Relaxed structures from a DFT study of the reaction CH3* → CH3(g) (desorption of a radical) at a surface C atom on otherwise H-covered diamond(001)-2×1

They can include metastable forms and reference structures, such as a clean host or a free molecule. Learned potentials proposed many of the starting structures, and made any amorphous part.

A slab (C113H34), relaxed in r2SCAN+rVV10 with the first 48 atoms held:
147
Lattice="10.0618 0 0 0 10.0618 0 0 0 20" pbc="T T F"
H 0 2.59 6
H 2.515 2.59 6
H 5.031 2.59 6
H 7.546 2.59 6
H 0 4.957 6
H 2.515 4.957 6
H 5.031 4.957 6
H 7.546 4.957 6
H 0 7.62 6
H 2.515 7.62 6
H 5.031 7.62 6
H 7.546 7.62 6
H 0 9.988 6
H 2.515 9.988 6
H 5.031 9.988 6
H 7.546 9.988 6
C 0 2.973 7.01
C 2.515 2.973 7.01
C 5.031 2.973 7.01
C 7.546 2.973 7.01
C 0 4.573 7.01
C 2.515 4.573 7.01
C 5.031 4.573 7.01
C 7.546 4.573 7.01
C 0 8.004 7.01
C 2.515 8.004 7.01
C 5.031 8.004 7.01
C 7.546 8.004 7.01
C 0 9.604 7.01
C 2.515 9.604 7.01
C 5.031 9.604 7.01
C 7.546 9.604 7.01
C 1.258 0 7.785
C 3.773 0 7.785
C 6.289 0 7.785
C 8.804 0 7.785
C 1.258 2.515 7.785
C 3.773 2.515 7.785
C 6.289 2.515 7.785
C 8.804 2.515 7.785
C 1.258 5.031 7.785
C 3.773 5.031 7.785
C 6.289 5.031 7.785
C 8.804 5.031 7.785
C 1.258 7.546 7.785
C 3.773 7.546 7.785
C 6.289 7.546 7.785
C 8.804 7.546 7.785
C 1.266 1.258 8.623
C 3.765 1.259 8.624
C 6.296 1.258 8.622
C 8.797 1.257 8.621
C 1.266 6.288 8.623
C 3.765 6.288 8.624
C 6.296 6.288 8.622
C 8.797 6.289 8.621
C 1.268 3.773 8.784
C 3.763 3.773 8.785
C 6.297 3.773 8.783
C 8.794 3.773 8.781
C 1.268 8.804 8.782
C 3.764 8.804 8.781
C 6.299 8.804 8.78
C 8.795 8.804 8.782
C 0 1.257 9.497
C 5.03 1.259 9.499
C 0 6.289 9.497
C 5.03 6.287 9.499
C 2.516 1.259 9.602
C 7.547 1.257 9.594
C -0.001 3.773 9.585
C 5.029 3.773 9.591
C 2.516 6.287 9.602
C 7.547 6.29 9.594
C 0.001 8.804 9.586
C 5.033 8.804 9.582
C 2.516 3.773 9.693
C 7.546 3.773 9.683
C 2.515 8.804 9.685
C 7.547 8.804 9.684
C 0 0.015 10.392
C 5.033 0.014 10.388
C 5.029 2.503 10.399
C 10.06 2.499 10.391
C 5.029 5.044 10.399
C 10.06 5.047 10.391
C 0 7.532 10.392
C 5.033 7.533 10.388
C 2.516 0.012 10.571
C 7.547 0.012 10.569
C 2.516 2.507 10.584
C 7.546 2.499 10.564
C 2.516 5.04 10.584
C 7.546 5.047 10.565
C 2.516 7.534 10.571
C 7.547 7.535 10.569
C 1.168 0.015 11.384
C 3.866 0.012 11.375
C 6.202 0.013 11.379
C 8.892 0.014 11.381
C 1.163 2.502 11.386
C 3.866 2.502 11.405
C 6.206 2.499 11.376
C 8.887 2.499 11.375
C 1.163 5.044 11.386
C 3.867 5.044 11.405
C 6.206 5.047 11.376
C 8.888 5.047 11.375
C 1.169 7.532 11.384
C 3.866 7.535 11.375
C 6.202 7.533 11.379
C 8.892 7.532 11.381
C 4.222 1.245 12.204
C 0.808 1.258 12.208
C 5.847 1.255 12.204
C 9.246 1.258 12.204
C 0.787 3.773 12.176
C 4.248 3.773 12.236
C 5.873 3.773 12.165
C 9.234 3.773 12.167
C 0.808 6.288 12.208
C 4.222 6.302 12.204
C 5.847 6.291 12.204
C 9.246 6.288 12.204
C 0.812 8.804 12.18
C 4.22 8.804 12.173
C 5.845 8.804 12.176
C 9.248 8.804 12.178
H 3.785 1.208 13.204
H 1.241 1.258 13.214
H 6.283 1.255 13.209
H 8.808 1.259 13.208
H 1.168 3.773 13.195
H 6.314 3.773 13.168
H 8.808 3.773 13.176
H 1.241 6.288 13.214
H 3.785 6.338 13.204
H 6.283 6.292 13.209
H 8.808 6.287 13.208
H 1.235 8.804 13.19
H 3.792 8.804 13.181
H 6.269 8.804 13.185
H 8.822 8.804 13.187
C 3.846 3.774 13.706
H 2.773 3.78 13.877
H 4.258 2.901 14.212
H 4.266 4.644 14.212

A slab (C112H31, net moment 1 μB), relaxed in r2SCAN+rVV10 with the first 48 atoms held:
143
Lattice="10.0618 0 0 0 10.0618 0 0 0 20" pbc="T T F"
H 0 2.59 6
H 2.515 2.59 6
H 5.031 2.59 6
H 7.546 2.59 6
H 0 4.957 6
H 2.515 4.957 6
H 5.031 4.957 6
H 7.546 4.957 6
H 0 7.62 6
H 2.515 7.62 6
H 5.031 7.62 6
H 7.546 7.62 6
H 0 9.988 6
H 2.515 9.988 6
H 5.031 9.988 6
H 7.546 9.988 6
C 0 2.973 7.01
C 2.515 2.973 7.01
C 5.031 2.973 7.01
C 7.546 2.973 7.01
C 0 4.573 7.01
C 2.515 4.573 7.01
C 5.031 4.573 7.01
C 7.546 4.573 7.01
C 0 8.004 7.01
C 2.515 8.004 7.01
C 5.031 8.004 7.01
C 7.546 8.004 7.01
C 0 9.604 7.01
C 2.515 9.604 7.01
C 5.031 9.604 7.01
C 7.546 9.604 7.01
C 1.258 0 7.785
C 3.773 0 7.785
C 6.289 0 7.785
C 8.804 0 7.785
C 1.258 2.515 7.785
C 3.773 2.515 7.785
C 6.289 2.515 7.785
C 8.804 2.515 7.785
C 1.258 5.031 7.785
C 3.773 5.031 7.785
C 6.289 5.031 7.785
C 8.804 5.031 7.785
C 1.258 7.546 7.785
C 3.773 7.546 7.785
C 6.289 7.546 7.785
C 8.804 7.546 7.785
C 1.265 1.258 8.623
C 3.765 1.258 8.622
C 6.297 1.258 8.622
C 8.797 1.258 8.622
C 1.265 6.289 8.623
C 3.765 6.289 8.622
C 6.297 6.289 8.622
C 8.797 6.289 8.622
C 1.267 3.773 8.782
C 3.763 3.773 8.783
C 6.299 3.773 8.782
C 8.794 3.773 8.783
C 1.267 8.804 8.783
C 3.763 8.804 8.783
C 6.298 8.804 8.783
C 8.795 8.804 8.782
C 0 1.258 9.498
C 5.031 1.256 9.497
C 0 6.289 9.498
C 5.031 6.29 9.497
C 2.515 1.258 9.598
C 7.547 1.258 9.598
C 0 3.773 9.586
C 5.032 3.773 9.585
C 2.515 6.289 9.598
C 7.547 6.289 9.598
C 0 8.804 9.586
C 5.031 8.804 9.586
C 2.515 3.773 9.687
C 7.547 3.773 9.687
C 2.516 8.804 9.687
C 7.546 8.804 9.687
C 0 0.015 10.393
C 5.031 0.014 10.393
C 0 2.501 10.393
C 5.035 2.498 10.39
C 0 5.046 10.393
C 5.035 5.048 10.39
C 0 7.532 10.393
C 5.031 7.532 10.393
C 2.515 0.013 10.573
C 7.547 0.012 10.572
C 2.513 2.503 10.573
C 7.547 2.503 10.574
C 2.513 5.044 10.573
C 7.547 5.044 10.574
C 2.515 7.534 10.573
C 7.547 7.534 10.572
C 1.169 0.014 11.383
C 3.862 0.015 11.383
C 6.2 0.014 11.383
C 8.893 0.014 11.383
C 1.167 2.501 11.382
C 3.852 2.502 11.39
C 6.201 2.499 11.383
C 8.894 2.501 11.383
C 1.167 5.045 11.382
C 3.852 5.044 11.39
C 6.201 5.048 11.384
C 8.894 5.045 11.383
C 1.169 7.532 11.383
C 3.862 7.532 11.383
C 6.2 7.532 11.383
C 8.893 7.532 11.383
C 4.244 3.773 12.104
C 0.812 1.258 12.207
C 4.22 1.256 12.212
C 5.843 1.257 12.208
C 9.25 1.258 12.207
C 0.815 3.773 12.18
C 5.834 3.773 12.18
C 9.25 3.773 12.181
C 0.812 6.288 12.207
C 4.22 6.29 12.212
C 5.843 6.29 12.208
C 9.25 6.289 12.207
C 0.813 8.804 12.18
C 4.218 8.804 12.18
C 5.844 8.804 12.18
C 9.249 8.804 12.18
H 1.248 1.26 13.211
H 3.789 1.255 13.217
H 6.278 1.257 13.212
H 8.816 1.258 13.212
H 1.247 3.773 13.185
H 6.242 3.773 13.196
H 8.826 3.773 13.19
H 1.248 6.287 13.211
H 3.789 6.292 13.217
H 6.278 6.289 13.212
H 8.816 6.289 13.212
H 1.237 8.804 13.189
H 3.794 8.804 13.189
H 6.268 8.804 13.189
H 8.825 8.804 13.189
